Relaxed surfaces of SnHg2Ag2Zr15 (P42/m)

Miller indices refer to the conventional cell with roughly a = 12.4 Å, c = 5.6 Å. A slab's termination, or an adsorbate's site, needn't be the most stable one. Unless it was free, the lattice is the bulk crystal's, which may come from another functional.

A (100) slab (4 Ag, 4 Hg, 2 Sn and 30 Zr atoms), relaxed in r2SCAN+rVV10 with the first 16 atoms held:
40
Lattice="5.558 0 0 0 12.4131 0 0 0 26.7443" pbc="T T F"
Hg 2.779 1.226 11.215
Zr 2.779 4.341 11.233
Zr 1.381 7.435 11.229
Zr 4.177 7.435 11.229
Zr 2.779 10.518 11.214
Zr 0 12.409 11.827
Ag 0 4.966 12.463
Zr 0 9.906 13.067
Zr 1.398 2.504 13.704
Zr 4.16 2.504 13.704
Zr 2.779 5.591 13.689
Ag 2.779 8.676 13.691
Zr 2.779 11.764 13.683
Zr 0 7.45 14.317
Sn 0 0 14.932
Zr 0 4.964 15.548
Hg 0 2.331 7.72
Zr 0 7.46 8.311
Zr 2.779 3.018 8.657
Sn 2.779 6.143 8.667
Zr 2.779 9.188 8.827
Zr 1.424 12.338 8.842
Zr 4.134 12.338 8.842
Zr 0 4.956 9.445
Hg 0 9.924 9.937
Zr 0 2.501 10.658
Ag 2.779 3.74 16.126
Zr 2.779 6.818 16.137
Zr 2.779 0.711 16.203
Zr 1.398 9.9 16.194
Zr 4.16 9.9 16.194
Zr 0 2.493 16.839
Ag 0 7.396 17.427
Zr 0 0.003 18.031
Zr 1.438 4.974 18.472
Zr 4.12 4.974 18.472
Zr 2.779 8.128 18.541
Zr 2.779 2.05 18.628
Hg 2.779 11.233 18.653
Zr 0 9.84 18.989

A (100) slab (4 Ag, 4 Hg, 2 Sn and 30 Zr atoms), relaxed in r2SCAN+rVV10 with the first 16 atoms held:
40
Lattice="5.558 0 0 0 12.4131 0 0 0 26.8368" pbc="T T F"
Zr 0 12.409 11.25
Ag 0 4.966 11.887
Zr 0 9.906 12.49
Zr 1.398 2.504 13.128
Zr 4.16 2.504 13.128
Zr 2.779 5.591 13.113
Ag 2.779 8.676 13.115
Zr 2.779 11.764 13.107
Zr 0 7.45 13.74
Sn 0 0 14.356
Zr 0 4.964 14.972
Zr 2.779 0.649 15.605
Ag 2.779 3.737 15.597
Zr 2.779 6.822 15.599
Zr 1.398 9.91 15.585
Zr 4.16 9.91 15.585
Zr 0 7.475 7.734
Sn 2.779 6.144 8.04
Zr 2.779 2.909 8.169
Zr 2.779 9.215 8.227
Zr 1.435 0.024 8.309
Zr 4.123 0.024 8.309
Zr 0 4.915 8.82
Hg 0 9.972 9.33
Zr 0 2.482 10.022
Zr 2.779 4.329 10.604
Zr 1.391 7.448 10.57
Zr 4.167 7.448 10.57
Zr 2.779 10.557 10.635
Hg 2.779 1.245 10.702
Zr 0 2.479 16.188
Ag 0 7.437 16.847
Zr 0 12.383 17.412
Zr 1.416 5.048 17.945
Zr 4.142 5.048 17.945
Zr 2.779 8.171 17.979
Zr 2.779 1.931 18.146
Hg 2.779 11.2 18.064
Zr 0 9.819 18.443
Hg 0 2.626 19.119

A (110) slab (8 Ag, 8 Hg, 4 Sn and 60 Zr atoms), relaxed in r2SCAN+rVV10 with the first 40 atoms held:
80
Lattice="5.558 0 0 0 17.5548 0 0 0 32.1666" pbc="T T F"
Zr 0 8.334 11.913
Zr 2.779 12.712 11.895
Zr 1.398 5.29 12.349
Zr 4.16 5.29 12.349
Zr 0 2.189 12.795
Zr 2.779 15.359 12.788
Ag 2.779 7.909 13.222
Hg 0 16.661 13.226
Zr 0 13.59 13.645
Zr 2.779 0.419 13.698
Zr 1.381 10.527 14.086
Zr 4.177 10.527 14.086
Zr 0 7.481 14.534
Zr 2.779 3.046 14.564
Sn 0 4.389 14.988
Sn 2.779 13.166 14.988
Zr 0 1.297 15.441
Zr 2.779 5.731 15.412
Zr 1.381 15.805 15.889
Zr 4.177 15.805 15.889
Zr 2.779 8.358 16.277
Zr 0 12.742 16.33
Hg 0 9.671 16.749
Ag 2.779 0.869 16.753
Zr 0 6.588 17.18
Zr 2.779 10.973 17.187
Zr 1.398 3.487 17.627
Zr 4.16 3.487 17.627
Zr 0 0.444 18.062
Zr 2.779 13.62 18.08
Hg 2.779 6.15 18.483
Ag 0 14.931 18.508
Zr 2.779 16.24 18.933
Zr 0 11.876 18.957
Zr 1.39 8.777 19.376
Zr 4.169 8.777 19.376
Zr 2.779 1.314 19.82
Zr 0 5.679 19.796
Ag 0 2.624 20.245
Hg 2.779 11.405 20.27
Zr 0 4.078 7.694
Zr 2.779 17.158 7.723
Hg 0 0.985 7.951
Ag 2.779 9.785 8.175
Zr 0 15.462 8.445
Zr 2.779 2.25 8.495
Zr 1.325 12.307 8.986
Zr 4.233 12.307 8.986
Zr 0 9.203 9.246
Zr 2.779 4.781 9.323
Hg 2.779 14.878 9.63
Ag 0 6.155 9.729
Zr 0 3.11 10.2
Zr 2.779 7.423 10.203
Zr 1.392 17.508 10.556
Zr 4.166 17.508 10.556
Zr 2.779 10.065 11.044
Zr 0 14.448 11.034
Hg 2.779 2.609 11.507
Ag 0 11.374 11.485
Zr 2.779 3.907 20.691
Zr 0 17.136 20.674
Zr 1.386 14.073 21.18
Zr 4.172 14.073 21.18
Zr 2.779 6.528 21.553
Zr 0 10.943 21.62
Hg 0 7.853 21.918
Ag 2.779 16.742 21.999
Zr 2.779 9.205 22.45
Zr 0 4.777 22.57
Zr 1.373 1.74 22.772
Zr 4.185 1.74 22.772
Zr 0 16.16 23.215
Zr 2.779 11.812 23.317
Sn 2.779 4.343 23.812
Sn 0 13.125 23.861
Zr 2.779 14.554 23.922
Zr 0 9.852 24.208
Zr 1.4 7.037 24.437
Zr 4.158 7.037 24.437

A (001) slab (8 Ag, 8 Hg, 4 Sn and 60 Zr atoms), relaxed in r2SCAN+rVV10 with the first 40 atoms held:
80
Lattice="12.4131 0 0 0 12.4131 0 0 0 24.7352" pbc="T T F"
Zr 3.101 0.005 10.279
Sn 6.207 0 10.279
Hg 1.226 2.49 10.279
Zr 4.341 2.507 10.279
Zr 10.518 2.488 10.279
Zr 5.591 4.964 10.279
Ag 8.676 4.966 10.279
Zr 11.764 4.958 10.279
Ag 3.737 7.448 10.279
Zr 6.822 7.45 10.279
Zr 0.649 7.456 10.279
Zr 1.895 9.925 10.279
Zr 8.072 9.906 10.279
Hg 11.187 9.924 10.279
Zr 9.312 12.409 10.279
Zr 0 0 11.669
Zr 7.435 2.504 11.677
Zr 2.504 4.978 11.66
Zr 9.91 7.435 11.66
Zr 4.978 9.91 11.677
Zr 4.958 0.649 13.058
Hg 9.924 1.226 13.058
Zr 2.488 1.895 13.058
Zr 12.409 3.101 13.058
Ag 4.966 3.737 13.058
Zr 9.906 4.341 13.058
Zr 7.45 5.591 13.058
Sn 0 6.207 13.058
Zr 4.964 6.822 13.058
Zr 2.507 8.072 13.058
Ag 7.448 8.676 13.058
Zr 0.005 9.312 13.058
Zr 9.925 10.518 13.058
Hg 2.49 11.187 13.058
Zr 7.456 11.764 13.058
Zr 0 0 14.448
Zr 7.435 2.504 14.439
Zr 4.978 9.91 14.439
Zr 2.504 4.978 14.456
Zr 9.91 7.435 14.456
Hg 9.945 1.253 7.52
Sn 0 6.207 7.462
Hg 2.469 11.16 7.52
Zr 4.912 0.594 7.603
Zr 2.488 1.84 7.634
Zr 12.381 3.119 7.604
Ag 4.95 3.723 7.591
Zr 9.931 4.342 7.636
Zr 7.407 5.58 7.628
Zr 5.006 6.833 7.628
Zr 2.483 8.071 7.636
Ag 7.463 8.69 7.591
Zr 0.032 9.294 7.604
Zr 9.926 10.573 7.634
Zr 7.501 11.819 7.603
Zr 0 0 8.749
Zr 7.423 2.491 8.732
Zr 2.504 4.971 8.731
Zr 9.909 7.443 8.731
Zr 4.99 9.922 8.732
Zr 5.564 4.93 15.737
Zr 6.849 7.483 15.737
Zr 9.319 0.049 15.769
Zr 10.533 2.442 15.767
Zr 4.368 2.532 15.752
Ag 8.707 4.984 15.843
Zr 11.815 4.99 15.78
Zr 0.598 7.424 15.78
Ag 3.706 7.429 15.843
Zr 8.045 9.881 15.752
Zr 1.88 9.971 15.767
Zr 3.094 12.364 15.769
Hg 1.248 2.49 15.948
Hg 11.166 9.923 15.948
Sn 6.207 0 15.99
Zr 0 0 17.121
Zr 7.556 2.685 17.12
Zr 2.523 5.036 17.105
Zr 9.89 7.377 17.105
Zr 4.857 9.728 17.12

A (120) slab (8 Ag, 8 Hg, 4 Sn and 60 Zr atoms), relaxed in r2SCAN+rVV10 with the first 40 atoms held:
80
Lattice="5.558 0 0 0 27.7566 0 0 0 24.7561" pbc="T T F"
Ag 2.779 0.012 10.302
Zr 0 1.388 10.291
Zr 0 4.163 10.302
Ag 2.779 5.539 10.291
Zr 0 6.919 10.282
Zr 0 9.712 10.292
Hg 2.779 11.086 10.296
Zr 0 12.48 10.328
Zr 0 15.246 10.319
Sn 2.779 16.654 10.296
Zr 0 18.062 10.274
Zr 0 20.828 10.265
Hg 2.779 22.222 10.297
Zr 0 23.596 10.301
Zr 0 26.389 10.311
Zr 2.779 2.771 11.684
Zr 2.779 8.305 11.665
Zr 2.779 13.864 11.705
Zr 2.779 19.434 11.681
Zr 2.779 25.013 11.694
Zr 1.381 0.021 13.059
Zr 4.177 0.021 13.059
Ag 0 2.781 13.06
Zr 1.398 5.538 13.051
Zr 4.16 5.538 13.051
Sn 0 8.327 13.072
Zr 1.398 11.116 13.093
Zr 4.16 11.116 13.093
Ag 0 13.873 13.084
Zr 1.381 16.633 13.085
Zr 4.177 16.633 13.085
Hg 0 19.43 13.055
Zr 1.39 22.205 13.072
Zr 4.169 22.205 13.072
Hg 0 24.98 13.089
Zr 2.779 2.79 14.439
Zr 2.779 19.398 14.45
Zr 2.779 8.349 14.48
Zr 2.779 13.883 14.461
Zr 2.779 24.977 14.463
Hg 0 8.33 7.518
Hg 0 13.858 7.548
Sn 0 24.985 7.479
Ag 0 2.791 7.618
Zr 1.356 11.103 7.626
Zr 4.202 11.103 7.626
Zr 1.348 16.631 7.628
Zr 4.21 16.631 7.628
Ag 0 19.43 7.584
Zr 1.368 22.199 7.633
Zr 4.19 22.199 7.633
Zr 1.378 0.016 7.68
Zr 4.18 0.016 7.68
Zr 1.369 5.567 7.653
Zr 4.189 5.567 7.653
Zr 2.779 8.312 8.749
Zr 2.779 19.415 8.734
Zr 2.779 24.991 8.747
Zr 2.779 2.799 8.758
Zr 2.779 13.875 8.766
Zr 0 1.45 15.731
Zr 0 4.129 15.72
Zr 0 6.989 15.791
Zr 0 9.708 15.797
Zr 0 12.547 15.782
Zr 0 15.226 15.776
Zr 0 18.065 15.779
Zr 0 20.746 15.788
Zr 0 23.614 15.778
Zr 0 26.311 15.784
Hg 2.779 5.606 15.942
Ag 2.779 11.139 15.876
Ag 2.779 16.626 15.861
Hg 2.779 22.138 15.938
Sn 2.779 -0.001 16.008
Zr 2.779 2.922 17.14
Zr 2.779 8.453 17.113
Zr 2.779 13.878 17.105
Zr 2.779 19.301 17.107
Zr 2.779 24.826 17.155

A (211) slab (12 Ag, 12 Hg, 6 Sn and 90 Zr atoms), relaxed in r2SCAN+rVV10:
120
Lattice="13.6006 0 0 -4.5426 16.0317 0 0 0 26.783" pbc="T T F"
Zr 8.842 8.919 7.704
Zr 3.138 1.662 7.907
Zr 6.231 2.07 7.993
Hg 6.797 6.638 8.041
Zr -2.762 11.51 8.138
Ag -2.283 14.688 8.108
Zr 7.7 11.791 8.226
Zr 4.395 4.655 8.329
Zr 9.76 5.547 8.515
Zr 2.026 12.691 8.496
Zr -0.603 5.847 8.634
Hg 9.077 2.551 8.809
Zr 0.627 15.564 8.82
Ag -0.024 10.52 8.851
Zr 3.91 15.43 8.857
Zr -0.118 0.544 9.093
Zr -2.34 8.443 9.053
Zr 2.907 9.36 9.239
Zr 6.235 9.481 9.196
Sn 6.764 14.444 9.394
Sn 2.247 6.397 9.455
Zr 1.654 3.319 9.636
Zr 11.926 3.421 9.617
Zr 4.488 12.301 9.779
Zr 6.766 4.332 9.932
Zr -0.601 13.293 10.083
Zr 9.623 13.258 10.057
Hg 9.064 10.222 10.341
Ag 4.501 2.262 10.351
Zr 5.068 7.192 10.443
Zr 8.528 7.227 10.489
Zr 2.253 0.183 10.608
Zr 0.001 8.173 10.634
Zr 7.314 1.077 10.831
Zr 10.802 1.132 10.81
Ag 2.253 14.11 11.041
Hg 11.32 6.103 11.088
Zr -1.781 11.056 11.241
Zr 1.72 11.066 11.196
Zr 6.798 12.03 11.348
Zr 9.1 4.052 11.422
Zr 3.932 4.912 11.636
Zr 0.555 4.976 11.631
Ag 0.007 1.944 11.803
Hg 4.537 9.942 11.793
Zr 5.056 14.899 11.941
Zr 8.491 14.982 11.942
Zr 2.301 7.857 12.189
Zr -0.023 15.877 12.178
Zr 7.334 8.81 12.425
Zr 10.753 8.788 12.462
Ag -2.291 13.802 12.597
Hg 6.787 5.762 12.662
Zr 2.809 2.728 12.839
Zr 6.212 2.702 12.828
Zr 11.381 3.693 13.004
Zr 9.037 11.747 13
Zr 3.943 12.69 13.142
Zr 0.537 12.688 13.155
Sn 9.058 1.615 13.391
Sn -0.014 9.631 13.391
Zr -0.565 6.573 13.628
Zr 9.631 6.571 13.641
Zr 4.536 7.514 13.783
Zr 2.192 15.568 13.779
Zr 1.707 0.501 13.944
Zr 11.904 0.527 13.955
Hg 6.786 13.5 14.121
Ag 2.263 5.459 14.186
Zr 2.82 10.474 14.321
Zr 6.239 10.451 14.358
Zr -0.004 3.385 14.604
Zr -2.329 11.405 14.594
Zr 5.082 4.279 14.841
Zr 8.518 4.362 14.842
Ag 4.509 1.286 14.98
Hg 9.036 9.32 14.99
Zr -3.959 14.349 15.147
Zr -0.582 14.285 15.152
Zr 6.775 7.231 15.435
Zr 4.473 15.209 15.361
Zr 1.754 8.205 15.542
Zr -1.747 8.195 15.587
Ag 11.32 5.151 15.742
Hg 2.253 13.158 15.695
Zr 7.314 2.098 15.973
Zr 10.802 2.152 15.952
Zr -0.028 11.088 16.149
Zr 2.263 3.047 16.175
Zr 5.045 12.034 16.294
Zr 8.506 12.069 16.34
Ag 0.014 0.968 16.432
Hg 4.509 9.039 16.442
Zr 0.574 5.968 16.7
Zr 3.95 6.004 16.726
Zr 6.807 14.93 16.851
Zr 9.085 6.96 17.004
Zr -1.681 15.942 17.147
Zr 1.647 15.84 17.166
Sn -2.275 12.864 17.328
Sn 6.809 4.818 17.389
Zr 10.666 9.901 17.544
Zr 7.338 9.781 17.587
Zr 4.634 2.685 17.69
Zr 2.312 10.819 17.73
Zr 9.663 3.831 17.926
Ag -0.003 8.741 17.932
Hg 9.039 0.679 17.974
Zr -0.654 3.698 17.963
Zr 0.576 13.414 18.149
Zr 11.547 6.571 18.287
Zr 3.813 13.714 18.268
Zr 9.179 14.606 18.454
Zr 5.874 7.471 18.557
Zr 2.735 7.751 18.645
Ag 2.255 4.573 18.675
Hg 6.776 12.624 18.742
Zr 11.885 1.159 18.79
Zr 1.378 1.567 18.876
Zr 4.732 10.342 19.079

A (210) slab (8 Ag, 8 Hg, 4 Sn and 60 Zr atoms), relaxed in r2SCAN+rVV10 with the first 32 atoms held:
80
Lattice="5.558 0 0 0 27.7566 0 0 0 25.8419" pbc="T T F"
Zr 2.779 1.636 10.842
Ag 2.779 6.673 11.107
Zr 0 13.582 11.087
Zr 0 27.455 11.121
Zr 2.779 11.65 11.367
Sn 0 2.776 11.669
Zr 1.39 16.654 11.669
Zr 4.169 16.654 11.669
Zr 2.779 21.658 11.97
Zr 0 5.853 12.216
Ag 2.779 26.635 12.23
Zr 0 19.726 12.251
Zr 2.779 3.915 12.495
Zr 1.381 8.884 12.754
Zr 4.177 8.884 12.754
Ag 0 22.767 12.791
Zr 2.779 13.878 13.051
Zr 0 11.929 13.305
Hg 2.779 18.864 13.347
Zr 0 25.817 13.338
Zr 2.779 23.874 13.608
Zr 1.398 1.086 13.887
Zr 4.16 1.086 13.887
Hg 0 14.975 13.878
Zr 2.779 6.133 14.148
Zr 0 4.169 14.444
Sn 2.779 11.103 14.444
Zr 0 18.037 14.444
Zr 2.779 16.072 14.741
Hg 0 7.23 15.01
Zr 1.398 21.119 15.001
Zr 4.16 21.119 15.001
Zr 2.779 24.939 7.686
Hg 2.779 2.245 7.936
Zr 0 9.35 7.881
Zr 0 23.225 7.959
Zr 2.779 7.037 8.233
Hg 0 26.169 8.364
Zr 1.317 12.175 8.486
Zr 4.241 12.175 8.486
Zr 0 1.462 8.815
Zr 2.779 17.165 8.804
Sn 2.779 22.167 8.832
Zr 0 15.292 8.943
Zr 2.779 27.166 9.242
Zr 1.385 4.484 9.465
Zr 4.173 4.484 9.465
Hg 0 18.315 9.468
Zr 2.779 9.452 9.631
Zr 0 7.498 9.944
Hg 2.779 14.43 9.931
Zr 0 21.357 10.025
Zr 2.779 19.42 10.308
Zr 1.394 24.402 10.548
Zr 4.164 24.402 10.548
Ag 0 10.525 10.596
Zr 2.779 26.102 15.232
Zr 0 24.134 15.497
Hg 2.779 3.327 15.607
Zr 0 10.238 15.633
Zr 2.779 8.292 15.965
Zr 1.39 13.306 16.081
Zr 4.168 13.306 16.081
Ag 0 27.262 16.096
Zr 2.779 18.301 16.346
Zr 0 2.433 16.588
Zr 0 16.246 16.688
Ag 2.779 23.341 16.652
Zr 2.779 0.558 16.837
Zr 1.32 5.551 17.095
Zr 4.238 5.551 17.095
Sn 0 19.378 17.276
Zr 2.779 10.707 17.46
Ag 2.779 15.458 17.625
Zr 0 22.442 17.647
Zr 0 8.41 17.788
Zr 2.779 20.687 17.788
Zr 1.355 25.523 17.986
Zr 4.203 25.523 17.986
Ag 0 11.597 18.187

A (101) slab (12 Ag, 12 Hg, 6 Sn and 90 Zr atoms), relaxed in r2SCAN+rVV10 with the first 50 atoms held:
120
Lattice="12.4131 0 0 0 13.6006 0 0 0 29.9746" pbc="T T F"
Zr 9.906 8.505 12.067
Zr 9.91 11.9 12.079
Zr 1.895 1.136 12.321
Zr 8.072 1.119 12.329
Hg 11.187 1.135 12.322
Ag 4.966 7.954 12.314
Zr 0 3.975 12.573
Zr 12.409 7.373 12.574
Zr 2.488 6.272 13.067
Zr 2.504 9.657 13.083
Hg 9.924 5.661 13.34
Zr 0.649 12.483 13.33
Ag 3.737 12.476 13.334
Zr 6.822 12.477 13.333
Zr 4.978 1.693 13.604
Zr 4.958 5.135 13.575
Zr 7.456 3.95 14.106
Zr 7.435 7.392 14.078
Hg 2.49 3.424 14.342
Zr 5.591 10.208 14.349
Ag 8.676 10.21 14.348
Zr 11.764 10.203 14.351
Zr 9.925 2.813 14.615
Zr 9.91 13.028 14.599
Zr 0.005 1.713 15.108
Zr 0 5.11 15.109
Ag 7.448 1.132 15.368
Zr 10.518 7.949 15.361
Hg 1.226 7.95 15.36
Zr 4.341 7.967 15.353
Zr 2.507 0.581 15.615
Zr 2.504 10.786 15.603
Zr 4.978 2.822 16.124
Zr 4.964 13.041 16.126
Zr 3.101 5.682 16.375
Sn 6.207 5.678 16.377
Zr 9.312 5.674 16.379
Sn 0 12.479 16.377
Zr 7.435 8.535 16.63
Zr 7.45 11.917 16.629
Zr 9.906 10.776 17.14
Zr 9.91 0.571 17.151
Zr 1.895 3.408 17.394
Zr 8.072 3.39 17.402
Hg 11.187 3.406 17.395
Ag 4.966 10.225 17.386
Zr 0 6.246 17.645
Zr 12.409 9.644 17.646
Zr 2.488 8.543 18.139
Zr 2.504 11.929 18.155
Zr 12.38 1.748 7.625
Zr 12.175 5.06 7.754
Zr 2.306 7.228 8.037
Zr 2.321 4.041 8.08
Hg 9.908 3.241 8.363
Ag 3.814 10.062 8.419
Zr 0.838 10.36 8.426
Zr 6.857 10.436 8.547
Zr 4.797 12.864 8.568
Zr 4.906 2.793 8.672
Zr 7.458 4.944 8.934
Zr 7.396 1.667 9.089
Hg 2.434 1.105 9.199
Zr 11.79 7.987 9.24
Ag 8.611 7.966 9.342
Zr 5.626 7.98 9.37
Zr 10.065 10.644 9.445
Zr 9.912 0.489 9.626
Zr 0.004 2.844 10.08
Zr 12.358 13.033 10.054
Zr 4.34 5.673 10.186
Zr 10.454 5.734 10.291
Ag 7.457 12.508 10.27
Hg 1.187 5.677 10.351
Zr 2.438 8.469 10.52
Zr 2.469 11.921 10.595
Zr 4.981 0.552 11.01
Zr 4.968 10.806 11.068
Zr 3.124 3.415 11.313
Sn 6.207 3.404 11.299
Zr 9.246 3.422 11.308
Sn 0.001 10.196 11.315
Zr 7.399 6.223 11.532
Zr 7.486 9.681 11.548
Zr 0.732 1.136 18.436
Ag 3.759 1.128 18.408
Zr 6.848 1.133 18.372
Hg 9.922 7.935 18.421
Zr 4.971 3.985 18.689
Zr 4.939 7.412 18.697
Zr 7.409 6.228 19.195
Zr 7.419 9.689 19.178
Hg 2.492 5.705 19.35
Zr 11.817 12.449 19.424
Zr 5.599 12.459 19.406
Ag 8.69 12.479 19.371
Zr 9.995 1.67 19.67
Zr 9.911 5.123 19.663
Zr 0.025 3.985 20.144
Zr 0.061 7.409 20.313
Ag 7.485 3.375 20.438
Hg 1.262 10.219 20.428
Zr 4.336 10.164 20.38
Zr 10.499 10.173 20.405
Zr 2.57 2.827 20.655
Zr 2.464 13.075 20.754
Zr 5.095 1.769 21.005
Zr 4.834 5.222 21.272
Zr 3.105 7.891 21.424
Zr 9.262 7.972 21.431
Sn 0.067 1.202 21.482
Sn 6.223 7.994 21.528
Zr 7.594 0.583 21.633
Zr 7.543 10.958 21.687
Zr 10.109 12.979 21.919
Zr 10.037 2.918 22.12
Zr 1.753 5.453 22.155
Zr 8.015 5.566 22.169
Ag 5.065 12.639 22.222
Hg 11.064 5.696 22.371

A (130) slab (12 Ag, 12 Hg, 6 Sn and 90 Zr atoms), relaxed in r2SCAN+rVV10 with the first 44 atoms held:
120
Lattice="5.558 0 0 0 39.2538 0 0 0 26.6022" pbc="T T F"
Zr 0 32.777 11.234
Zr 2.779 3.325 11.251
Zr 1.39 11.776 11.425
Zr 4.169 11.776 11.425
Zr 2.779 20.227 11.599
Zr 0 30.029 11.616
Hg 0 9.027 11.801
Ag 2.779 28.668 11.822
Zr 0 27.304 12.025
Zr 2.779 37.07 11.998
Zr 1.381 6.262 12.226
Zr 4.177 6.262 12.226
Zr 2.779 14.716 12.41
Zr 0 24.537 12.41
Ag 0 3.529 12.616
Hg 2.779 23.177 12.601
Zr 0 21.791 12.767
Zr 2.779 31.594 12.799
Zr 1.398 0.801 13.014
Zr 4.16 0.801 13.014
Zr 2.779 9.192 13.186
Zr 0 19.055 13.167
Sn 2.779 17.664 13.388
Sn 0 37.291 13.388
Zr 0 16.274 13.609
Zr 2.779 26.136 13.59
Zr 1.398 34.528 13.762
Zr 4.16 34.528 13.762
Zr 2.779 3.734 13.977
Zr 0 13.537 14.01
Hg 2.779 12.152 14.175
Ag 0 31.799 14.16
Zr 0 10.791 14.366
Zr 2.779 20.612 14.366
Zr 1.381 29.067 14.55
Zr 4.177 29.067 14.55
Zr 0 8.025 14.751
Zr 2.779 37.512 14.778
Ag 2.779 6.66 14.954
Hg 0 26.302 14.975
Zr 0 5.299 15.16
Zr 2.779 15.101 15.177
Zr 1.39 23.552 15.351
Zr 4.169 23.552 15.351
Zr 2.779 8.554 7.739
Zr 1.383 39.198 7.712
Zr 4.175 39.198 7.712
Hg 0 36.477 7.93
Ag 2.779 16.939 8.016
Zr 0 18.325 8.01
Zr 2.779 25.267 8.128
Zr 0 15.585 8.182
Zr 1.374 33.771 8.415
Zr 4.184 33.771 8.415
Zr 2.779 2.706 8.473
Zr 0 12.783 8.586
Hg 2.779 11.344 8.685
Ag 0 30.998 8.781
Zr 2.779 19.734 8.92
Zr 0 10.003 8.961
Zr 1.43 28.227 9.184
Zr 4.128 28.227 9.184
Zr 2.779 36.639 9.152
Sn 2.779 5.831 9.31
Zr 0 7.278 9.31
Sn 0 25.466 9.36
Zr 2.779 14.292 9.505
Zr 0 4.468 9.757
Zr 1.434 22.751 9.903
Zr 4.124 22.751 9.903
Zr 2.779 31.21 9.908
Zr 0 1.753 10.079
Ag 0 20.069 10.231
Hg 2.779 0.339 10.331
Zr 2.779 8.734 10.429
Zr 0 38.247 10.492
Zr 1.373 17.26 10.655
Zr 4.185 17.26 10.655
Zr 2.779 25.721 10.82
Zr 0 35.477 10.861
Hg 0 14.513 11.047
Ag 2.779 34.132 11.037
Zr 0 2.549 15.518
Zr 2.779 31.97 15.545
Ag 2.779 1.185 15.709
Hg 0 20.814 15.731
Zr 0 39.071 15.878
Zr 2.779 9.614 15.96
Zr 1.373 18.069 16.121
Zr 4.185 18.069 16.121
Zr 0 36.313 16.303
Zr 2.779 26.597 16.35
Ag 0 15.262 16.541
Zr 0 33.525 16.619
Hg 2.779 34.968 16.58
Zr 2.779 4.141 16.846
Zr 1.434 12.584 16.874
Zr 4.124 12.584 16.874
Zr 0 30.873 16.995
Zr 2.779 21.037 17.272
Sn 0 9.874 17.417
Zr 0 28.028 17.475
Sn 2.779 29.492 17.49
Zr 1.432 7.121 17.587
Zr 4.126 7.121 17.587
Zr 2.779 37.958 17.582
Zr 0 25.319 17.821
Zr 2.779 15.6 17.858
Ag 0 4.37 17.976
Hg 2.779 23.979 18.091
Zr 0 22.542 18.188
Zr 2.779 32.529 18.198
Zr 1.421 1.639 18.304
Zr 4.137 1.639 18.304
Zr 0 19.74 18.6
Zr 2.779 10.073 18.652
Zr 0 16.997 18.764
Ag 2.779 18.392 18.761
Hg 0 38.281 18.752
Zr 2.779 26.765 19.046

A (111) slab (12 Ag, 12 Hg, 6 Sn and 90 Zr atoms), relaxed in r2SCAN+rVV10 with the first 48 atoms held:
120
Lattice="13.6006 0 0 2.2713 13.4096 0 0 0 28.8619" pbc="T T F"
Ag 5.662 5.92 11.716
Zr 2.831 1.811 11.957
Zr 13.05 1.825 11.961
Zr 14.736 11.901 11.97
Ag 1.14 4.397 12.196
Zr 2.843 6.967 12.415
Zr 13.059 6.976 12.436
Zr 3.389 10.366 12.434
Sn 10.194 2.867 12.66
Zr 5.669 8.777 12.887
Zr 6.215 12.176 12.906
Zr 9.6 12.168 12.885
Ag 5.647 1.336 13.125
Zr 3.955 3.922 13.364
Zr 7.337 3.908 13.359
Zr 7.923 7.243 13.35
Ag 3.396 13.223 13.605
Zr 10.198 5.741 13.837
Zr 10.761 9.092 13.834
Zr 14.159 9.097 13.835
Hg 12.448 11.687 14.066
Zr 8.465 0.852 14.29
Zr 11.907 0.86 14.324
Zr 12.482 4.206 14.315
Hg 7.921 10.132 14.53
Zr 1.123 2.67 14.771
Zr 1.701 6.002 14.778
Zr 5.096 6.003 14.766
Sn 3.393 8.612 15.008
Zr 3.392 1.145 15.246
Zr 5.086 11.223 15.239
Zr 15.291 11.222 15.251
Hg 12.466 7.093 15.486
Zr 6.209 2.955 15.693
Zr 9.651 2.963 15.727
Zr 7.905 13.018 15.702
Hg 7.939 5.538 15.951
Zr 6.228 8.128 16.181
Zr 9.626 8.133 16.182
Zr 10.19 11.483 16.18
Ag 3.39 4.001 16.412
Zr 12.464 9.982 16.666
Zr 2.831 13.302 16.653
Zr 13.05 13.316 16.657
Ag 12.469 2.478 16.892
Zr 14.173 5.048 17.111
Zr 10.787 5.057 17.132
Zr 14.718 8.447 17.129
Ag 3.489 6.431 7.728
Zr 5.173 9.168 7.754
Zr 1.638 8.78 7.908
Sn 12.47 4.858 8.037
Zr 5.537 12.41 7.995
Zr 6.277 0.88 8.3
Zr 7.812 10.826 8.282
Zr 9.549 0.558 8.373
Ag 8.03 3.236 8.598
Zr 9.709 5.935 8.594
Zr 6.146 5.558 8.81
Zr 10.196 9.17 8.813
Ag 3.469 1.763 9.092
Zr 2.825 10.99 9.094
Zr 13.181 10.975 9.101
Zr 12.467 7.703 9.187
Hg 12.438 0.237 9.365
Zr 0.61 2.812 9.491
Zr 10.774 2.8 9.58
Zr 1.129 6.115 9.631
Hg 10.196 12.024 9.758
Zr 7.358 7.957 9.906
Zr 3.362 4.569 10.137
Zr 4.022 7.958 10.08
Sn 5.642 10.553 10.349
Zr 7.392 13.08 10.524
Zr 3.897 13.134 10.566
Zr 5.658 3.057 10.653
Hg 14.754 9.013 10.831
Zr 7.917 1.491 10.98
Zr 8.462 4.949 10.971
Zr 11.922 4.869 11.015
Hg 10.208 7.444 11.257
Zr 12.462 13.36 11.436
Zr 8.478 10.028 11.487
Zr 11.892 10.068 11.479
Sn 7.92 0.95 17.368
Zr 3.386 6.912 17.624
Zr 3.942 10.24 17.61
Zr 7.366 10.271 17.567
Ag 5.672 12.83 17.81
Zr 5.086 1.914 18.088
Zr 1.71 2.009 18.05
Zr 5.629 5.365 18.063
Ag 14.715 11.282 18.215
Zr 7.899 3.822 18.49
Zr 8.475 7.204 18.513
Zr 11.954 7.176 18.535
Hg 10.208 9.768 18.685
Zr 10.196 2.312 19.012
Zr 8.513 12.355 19.145
Zr 11.855 12.385 19.058
Hg 5.654 8.247 19.305
Zr 12.442 0.759 19.378
Zr 2.779 4.114 19.388
Zr 12.911 4.053 19.515
Sn 14.72 6.657 19.793
Zr 3.425 12.555 19.836
Zr 2.698 9.347 20.002
Zr 13.028 9.337 19.967
Hg 10.148 5.144 20.078
Zr 5.7 11.129 20.235
Zr 7.441 1.319 20.343
Zr 3.98 0.945 20.425
Hg 5.519 3.641 20.587
Zr 4.048 6.246 20.675
Zr 7.375 6.033 20.785
Zr 8.001 9.471 20.782
Ag 1.096 1.956 20.9
Zr 14.247 11.63 20.992
Zr 10.302 7.947 21.082
Zr 10.598 11.126 21.266
